Relaxed structures from a DFT study of RuCp2 adsorbed on fluorinated bixbyite In2O3(111), with 3.4 bridging F per nm²

They can include metastable forms and reference structures, such as a clean host or a free molecule. Learned potentials proposed many of the starting structures, and made any amorphous part.

A slab (C10F12H10In48O66Ru), relaxed in r2SCAN+rVV10 with the first 43 atoms held:
147
Lattice="14.3236 0 0 -7.1618 12.4046 0 0 0 30" pbc="T T F"
F 4.151 0.143 5.001
F 12.12 3.526 5
F 5.206 8.733 5
F -0.077 6.39 5.285
F 1.662 9.144 5.285
F -1.592 9.274 5.285
O 3.451 6.006 5.653
O -3.689 6.41 5.653
O 0.231 12.391 5.653
O 8.844 3.03 5.839
O 5.36 3.228 5.839
O 7.274 6.145 5.839
O 10.521 0.148 5.889
O 2.026 3.216 5.889
O 8.93 9.039 5.889
In -1.907 5.341 6.19
In 3.485 8.084 6.189
In -1.586 11.382 6.19
In 3.672 1.929 6.34
In 7.034 1.99 6.258
In 10.812 2.217 6.339
In 9.079 5.097 6.258
In 5.365 5.315 6.258
In 6.994 8.256 6.339
In -0.003 8.269 6.433
In 1.715 5.209 6.535
In -3.512 8.311 6.535
In 1.789 11.287 6.535
In 0.351 2.24 6.654
In -5.401 10.977 6.654
In 5.042 11.591 6.654
O 1.878 0.639 6.799
O 12.827 1.309 6.797
O 6.772 10.455 6.797
O -0.246 4.362 7.107
O 3.502 10.012 7.106
O -3.265 10.432 7.107
O 5.278 0.785 7.202
O 11.001 4.179 7.202
O 5.2 7.438 7.201
O -1.668 7.31 7.318
O 1.661 7.307 7.317
O -0.001 10.191 7.318
O 7.312 2.25 8.326
O 5.45 4.943 8.325
O 8.713 5.208 8.325
O 10.554 1.844 8.536
O 3.479 2.338 8.536
O 7.444 8.22 8.536
O 1.932 4.871 8.708
O -3.912 8.291 8.708
O 1.971 11.645 8.708
O 0.293 2.025 8.838
O -5.559 11.135 8.837
O 5.258 11.649 8.837
In 2.058 0.865 9.153
In 5.416 1.291 9.205
In 12.54 1.352 9.153
In 10.492 4.046 9.204
In 5.567 7.065 9.204
In 6.879 10.186 9.154
In -0.004 4.146 9.321
In -3.574 10.33 9.32
In 3.569 10.332 9.316
In 7.159 4.134 9.365
In 8.756 1.205 9.46
In 3.823 4.215 9.458
In 1.778 6.917 9.472
In 8.897 6.982 9.457
In -2.063 7.398 9.474
In 0.273 10.491 9.472
O -0.305 6.242 9.797
O 1.901 9.021 9.788
O -1.606 9.543 9.795
O -1.929 3.394 9.933
O 5.181 9.039 9.934
O -3.262 12.373 9.933
O 6.877 0.062 10.117
O 10.824 5.927 10.113
O 3.772 6.414 10.115
O 5.597 3.044 10.379
O 8.884 3.326 10.38
O 6.995 6.032 10.378
O 1.663 0.963 11.301
O 12.653 0.961 11.301
O 7.16 10.48 11.301
O 9.127 0.847 11.465
O 0.248 3.939 11.538
O 3.327 4.069 11.462
O 9.018 7.483 11.461
O -3.879 10.215 11.535
O 3.62 10.654 11.532
O 1.509 6.949 11.764
O -1.902 7.62 11.77
O 0.387 10.238 11.774
In -0.355 6.061 12.011
In 2.088 9.067 11.986
In -1.74 9.676 12.001
In -1.712 3.067 12.095
In 5.355 9.394 12.097
In -3.656 12.348 12.095
In 14.321 0 12.168
In 7.324 0.022 12.299
In 3.509 6.044 12.295
In 10.634 6.335 12.291
In 10.843 0.183 12.438
In 1.893 2.919 12.439
In 8.738 9.3 12.439
In 8.96 2.956 12.457
In 5.236 3.163 12.456
In 7.276 6.284 12.455
O -2.038 5.056 12.754
O 3.789 8.119 12.758
O -1.77 11.631 12.759
O 7.053 2.119 12.879
O 8.955 5.051 12.878
O 5.462 5.234 12.877
O 3.666 1.839 13.015
O 10.891 2.256 13.015
O 6.916 8.306 13.013
F 0.066 1.878 13.342
F -5.571 11.406 13.34
F 5.496 11.522 13.339
F 2.193 4.749 13.657
F -4.159 8.126 13.658
F 1.95 11.939 13.664
H 2.166 7.637 14.731
C 1.112 7.875 14.738
C 0.547 9.194 14.733
H 1.091 10.13 14.722
H 0.151 5.852 14.831
C 0.032 6.926 14.761
H -2.197 7.245 14.836
C -1.202 7.659 14.801
C -0.886 9.058 14.761
H -1.594 9.874 14.831
Ru -0.035 8.164 16.554
H 2.231 7.608 18.304
C 1.188 7.88 18.332
C 0.666 9.21 18.329
H 1.245 10.119 18.297
H 0.15 5.898 18.378
C 0.085 6.974 18.373
H -2.123 7.348 18.424
C -1.119 7.742 18.395
C -0.759 9.124 18.368
H -1.444 9.957 18.369

A slab (C10F12H10In48O66Ru), relaxed in r2SCAN+rVV10 with the first 43 atoms held:
147
Lattice="14.3236 0 0 -7.1618 12.4046 0 0 0 30" pbc="T T F"
F 4.151 0.143 5.001
F 12.12 3.526 5
F 5.206 8.733 5
F -0.077 6.39 5.285
F 1.662 9.144 5.285
F -1.592 9.274 5.285
O 3.451 6.006 5.653
O -3.689 6.41 5.653
O 0.231 12.391 5.653
O 8.844 3.03 5.839
O 5.36 3.228 5.839
O 7.274 6.145 5.839
O 10.521 0.148 5.889
O 2.026 3.216 5.889
O 8.93 9.039 5.889
In -1.907 5.341 6.19
In 3.485 8.084 6.189
In -1.586 11.382 6.19
In 3.672 1.929 6.34
In 7.034 1.99 6.258
In 10.812 2.217 6.339
In 9.079 5.097 6.258
In 5.365 5.315 6.258
In 6.994 8.256 6.339
In -0.003 8.269 6.433
In 1.715 5.209 6.535
In -3.512 8.311 6.535
In 1.789 11.287 6.535
In 0.351 2.24 6.654
In -5.401 10.977 6.654
In 5.042 11.591 6.654
O 1.878 0.639 6.799
O 12.827 1.309 6.797
O 6.772 10.455 6.797
O -0.246 4.362 7.107
O 3.502 10.012 7.106
O -3.265 10.432 7.107
O 5.278 0.785 7.202
O 11.001 4.179 7.202
O 5.2 7.438 7.201
O -1.668 7.31 7.318
O 1.661 7.307 7.317
O -0.001 10.191 7.318
O 7.313 2.25 8.325
O 5.452 4.943 8.325
O 8.715 5.209 8.326
O 10.555 1.845 8.536
O 3.479 2.338 8.536
O 7.445 8.22 8.535
O 1.932 4.872 8.707
O -3.912 8.29 8.708
O 1.973 11.646 8.707
O 0.294 2.025 8.837
O -5.56 11.136 8.836
O 5.258 11.649 8.837
In 2.058 0.867 9.155
In 5.417 1.291 9.205
In 12.541 1.352 9.154
In 10.493 4.046 9.205
In 5.568 7.065 9.204
In 6.879 10.186 9.153
In -0.002 4.147 9.322
In -3.576 10.331 9.317
In 3.569 10.331 9.32
In 7.159 4.135 9.365
In 8.756 1.205 9.459
In 3.823 4.216 9.457
In 1.78 6.92 9.474
In 8.898 6.982 9.46
In -2.063 7.397 9.474
In 0.278 10.489 9.472
O -0.305 6.244 9.798
O 1.904 9.021 9.794
O -1.605 9.542 9.787
O -1.928 3.395 9.934
O 5.183 9.04 9.932
O -3.262 12.373 9.933
O 6.878 0.062 10.116
O 10.826 5.927 10.116
O 3.773 6.413 10.112
O 5.598 3.044 10.379
O 8.884 3.326 10.379
O 6.996 6.033 10.379
O 1.663 0.964 11.301
O 12.655 0.961 11.3
O 7.162 10.48 11.301
O 9.131 0.848 11.463
O 0.25 3.941 11.537
O 3.329 4.07 11.461
O 9.022 7.482 11.465
O -3.88 10.215 11.531
O 3.622 10.653 11.536
O 1.511 6.95 11.767
O -1.9 7.624 11.775
O 0.386 10.241 11.765
In -0.351 6.063 12.011
In 2.086 9.067 12.006
In -1.74 9.682 11.983
In -1.708 3.069 12.097
In 5.358 9.392 12.096
In -3.656 12.349 12.097
In 14.322 0 12.169
In 7.33 0.02 12.297
In 3.514 6.044 12.292
In 10.637 6.333 12.298
In 10.846 0.184 12.437
In 1.895 2.921 12.44
In 8.74 9.301 12.439
In 8.961 2.955 12.456
In 5.238 3.162 12.456
In 7.278 6.284 12.457
O -2.032 5.06 12.759
O 3.798 8.115 12.752
O -1.769 11.628 12.758
O 7.054 2.116 12.878
O 8.957 5.05 12.878
O 5.466 5.232 12.878
O 3.668 1.84 13.014
O 10.893 2.258 13.012
O 6.921 8.307 13.014
F 0.064 1.881 13.34
F -5.566 11.407 13.338
F 5.5 11.523 13.34
F 2.197 4.746 13.657
F -4.151 8.123 13.661
F 1.954 11.938 13.66
H -2.133 7.882 14.74
C -1.061 8.02 14.747
C 1.038 9.025 14.733
C -0.379 9.281 14.713
H -0.842 10.259 14.704
C -0.065 6.982 14.783
H 2.174 7.087 14.839
C 1.228 7.604 14.8
H 1.804 9.789 14.774
H -0.256 5.92 14.877
Ru 0.125 8.244 16.55
H -2.144 7.802 18.328
C -1.092 8.039 18.342
C 0.894 9.219 18.337
C -0.527 9.351 18.308
H 1.606 10.03 18.314
H -1.076 10.278 18.261
H -0.118 6.025 18.423
C -0.019 7.099 18.395
H 2.2 7.401 18.421
C 1.21 7.827 18.391

A slab (C10F12H10In48O66Ru), relaxed in r2SCAN+rVV10 with the first 43 atoms held:
147
Lattice="14.3236 0 0 -7.1618 12.4046 0 0 0 30" pbc="T T F"
F 4.151 0.143 5.001
F 12.12 3.526 5
F 5.206 8.733 5
F -0.077 6.39 5.285
F 1.662 9.144 5.285
F -1.592 9.274 5.285
O 3.451 6.006 5.653
O -3.689 6.41 5.653
O 0.231 12.391 5.653
O 8.844 3.03 5.839
O 5.36 3.228 5.839
O 7.274 6.145 5.839
O 10.521 0.148 5.889
O 2.026 3.216 5.889
O 8.93 9.039 5.889
In -1.907 5.341 6.19
In 3.485 8.084 6.189
In -1.586 11.382 6.19
In 3.672 1.929 6.34
In 7.034 1.99 6.258
In 10.812 2.217 6.339
In 9.079 5.097 6.258
In 5.365 5.315 6.258
In 6.994 8.256 6.339
In -0.003 8.269 6.433
In 1.715 5.209 6.535
In -3.512 8.311 6.535
In 1.789 11.287 6.535
In 0.351 2.24 6.654
In -5.401 10.977 6.654
In 5.042 11.591 6.654
O 1.878 0.639 6.799
O 12.827 1.309 6.797
O 6.772 10.455 6.797
O -0.246 4.362 7.107
O 3.502 10.012 7.106
O -3.265 10.432 7.107
O 5.278 0.785 7.202
O 11.001 4.179 7.202
O 5.2 7.438 7.201
O -1.668 7.31 7.318
O 1.661 7.307 7.317
O -0.001 10.191 7.318
O 7.313 2.249 8.326
O 5.451 4.943 8.325
O 8.714 5.208 8.326
O 10.555 1.844 8.536
O 3.479 2.337 8.536
O 7.445 8.22 8.536
O 1.932 4.872 8.708
O -3.913 8.29 8.708
O 1.973 11.645 8.708
O 0.294 2.025 8.838
O -5.56 11.135 8.837
O 5.257 11.648 8.837
In 2.058 0.866 9.154
In 5.417 1.29 9.205
In 12.541 1.351 9.154
In 10.492 4.045 9.204
In 5.568 7.065 9.204
In 6.878 10.186 9.153
In -0.003 4.146 9.321
In -3.577 10.33 9.316
In 3.569 10.331 9.319
In 7.159 4.133 9.365
In 8.756 1.204 9.46
In 3.823 4.215 9.457
In 1.78 6.92 9.473
In 8.897 6.982 9.459
In -2.063 7.396 9.473
In 0.277 10.489 9.472
O -0.305 6.243 9.797
O 1.902 9.021 9.794
O -1.605 9.542 9.787
O -1.928 3.394 9.933
O 5.182 9.039 9.933
O -3.262 12.372 9.934
O 6.878 0.06 10.117
O 10.825 5.926 10.114
O 3.773 6.413 10.113
O 5.598 3.043 10.379
O 8.884 3.326 10.38
O 6.996 6.032 10.379
O 1.664 0.962 11.301
O 12.654 0.961 11.301
O 7.161 10.479 11.301
O 9.129 0.847 11.464
O 0.25 3.939 11.538
O 3.329 4.069 11.461
O 9.021 7.481 11.464
O -3.88 10.214 11.531
O 3.621 10.652 11.536
O 1.51 6.95 11.766
O -1.902 7.621 11.771
O 0.385 10.239 11.771
In -0.351 6.061 12.009
In 2.087 9.067 12.003
In -1.741 9.679 11.983
In -1.709 3.067 12.096
In 5.357 9.392 12.096
In -3.657 12.347 12.097
In 7.159 12.403 12.168
In 7.327 0.019 12.299
In 3.512 6.043 12.293
In 10.636 6.331 12.293
In 10.845 0.183 12.438
In 1.895 2.918 12.44
In 8.74 9.299 12.439
In 8.96 2.954 12.457
In 5.237 3.162 12.456
In 7.278 6.283 12.456
O -2.034 5.059 12.756
O 3.796 8.116 12.755
O -1.771 11.626 12.76
O 7.053 2.115 12.879
O 8.956 5.05 12.878
O 5.464 5.232 12.878
O 3.667 1.838 13.014
O 10.893 2.257 13.014
O 6.92 8.305 13.014
F 0.066 1.877 13.341
F -5.568 11.403 13.338
F 5.497 11.521 13.339
F 2.201 4.743 13.658
F -4.151 8.125 13.659
F 1.952 11.935 13.661
H -2.141 7.628 14.74
C 0.917 9.043 14.744
C -0.516 9.172 14.721
H -1.062 10.107 14.728
C 0.001 6.909 14.778
H 2.222 7.219 14.839
C 1.232 7.645 14.798
C -1.084 7.854 14.751
H 1.614 9.872 14.777
H -0.088 5.834 14.866
Ru 0.076 8.17 16.553
H -2.167 7.58 18.319
C -1.131 7.876 18.34
C -0.639 9.217 18.323
H 1.452 10.015 18.346
H -1.24 10.113 18.284
H -0.045 5.918 18.397
C -0.006 6.996 18.384
H 2.192 7.422 18.421
C 1.179 7.793 18.393
C 0.787 9.165 18.355

A slab (C10F12H10In48O66Ru), relaxed in r2SCAN+rVV10 with the first 43 atoms held:
147
Lattice="14.3236 0 0 -7.1618 12.4046 0 0 0 30" pbc="T T F"
F 4.151 0.143 5.001
F 12.12 3.526 5
F 5.206 8.733 5
F -0.077 6.39 5.285
F 1.662 9.144 5.285
F -1.592 9.274 5.285
O 3.451 6.006 5.653
O -3.689 6.41 5.653
O 0.231 12.391 5.653
O 8.844 3.03 5.839
O 5.36 3.228 5.839
O 7.274 6.145 5.839
O 10.521 0.148 5.889
O 2.026 3.216 5.889
O 8.93 9.039 5.889
In -1.907 5.341 6.19
In 3.485 8.084 6.189
In -1.586 11.382 6.19
In 3.672 1.929 6.34
In 7.034 1.99 6.258
In 10.812 2.217 6.339
In 9.079 5.097 6.258
In 5.365 5.315 6.258
In 6.994 8.256 6.339
In -0.003 8.269 6.433
In 1.715 5.209 6.535
In -3.512 8.311 6.535
In 1.789 11.287 6.535
In 0.351 2.24 6.654
In -5.401 10.977 6.654
In 5.042 11.591 6.654
O 1.878 0.639 6.799
O 12.827 1.309 6.797
O 6.772 10.455 6.797
O -0.246 4.362 7.107
O 3.502 10.012 7.106
O -3.265 10.432 7.107
O 5.278 0.785 7.202
O 11.001 4.179 7.202
O 5.2 7.438 7.201
O -1.668 7.31 7.318
O 1.661 7.307 7.317
O -0.001 10.191 7.318
O 7.313 2.249 8.326
O 5.451 4.943 8.325
O 8.714 5.208 8.325
O 10.554 1.844 8.536
O 3.479 2.338 8.536
O 7.444 8.22 8.536
O 1.932 4.871 8.708
O -3.912 8.29 8.708
O 1.972 11.645 8.708
O 0.293 2.025 8.838
O -5.56 11.135 8.837
O 5.258 11.649 8.837
In 2.058 0.866 9.153
In 5.417 1.29 9.205
In 12.54 1.351 9.153
In 10.492 4.046 9.204
In 5.568 7.065 9.204
In 6.878 10.185 9.153
In -0.003 4.146 9.321
In -3.575 10.33 9.319
In 3.569 10.332 9.318
In 7.159 4.133 9.365
In 8.756 1.204 9.461
In 3.823 4.215 9.457
In 1.778 6.918 9.472
In 8.897 6.982 9.457
In -2.063 7.397 9.474
In 0.274 10.49 9.472
O -0.306 6.242 9.798
O 1.901 9.021 9.79
O -1.605 9.543 9.792
O -1.929 3.394 9.933
O 5.181 9.039 9.933
O -3.262 12.373 9.933
O 6.877 0.061 10.118
O 10.825 5.926 10.114
O 3.772 6.413 10.114
O 5.597 3.043 10.379
O 8.884 3.325 10.38
O 6.995 6.031 10.378
O 1.663 0.963 11.3
O 12.653 0.961 11.301
O 7.16 10.479 11.301
O 9.127 0.846 11.466
O 0.248 3.94 11.539
O 3.327 4.069 11.461
O 9.018 7.482 11.462
O -3.88 10.214 11.533
O 3.621 10.653 11.534
O 1.509 6.949 11.764
O -1.902 7.621 11.771
O 0.386 10.238 11.773
In -0.354 6.062 12.012
In 2.087 9.067 11.992
In -1.74 9.678 11.994
In -1.712 3.067 12.095
In 5.356 9.393 12.096
In -3.657 12.348 12.096
In 14.321 -0.001 12.168
In 7.326 0.02 12.3
In 3.51 6.043 12.293
In 10.635 6.333 12.293
In 10.844 0.183 12.438
In 1.894 2.919 12.44
In 8.739 9.3 12.439
In 8.96 2.954 12.457
In 5.236 3.162 12.456
In 7.276 6.283 12.455
O -2.037 5.057 12.755
O 3.791 8.117 12.757
O -1.771 11.629 12.758
O 7.053 2.116 12.879
O 8.954 5.05 12.878
O 5.463 5.233 12.877
O 3.666 1.839 13.014
O 10.891 2.256 13.014
O 6.917 8.305 13.013
F 0.066 1.877 13.342
F -5.57 11.405 13.339
F 5.497 11.522 13.339
F 2.195 4.749 13.656
F -4.157 8.124 13.659
F 1.954 11.938 13.664
C -0.722 9.111 14.747
C 0.717 9.12 14.733
H 1.334 10.011 14.736
C 0.006 6.907 14.772
H -2.19 7.422 14.809
H 2.192 7.427 14.766
C -1.161 7.745 14.789
C 1.164 7.757 14.761
H -1.356 9.988 14.795
H 0.025 5.828 14.852
Ru 0.022 8.16 16.556
H 2.207 7.429 18.346
C 0.781 9.157 18.336
H 1.435 10.015 18.307
H -1.26 10.079 18.339
H -0.012 5.9 18.396
C 0.014 6.979 18.384
H -2.155 7.536 18.397
C -1.121 7.845 18.382
C 1.19 7.788 18.356
C -0.646 9.191 18.353
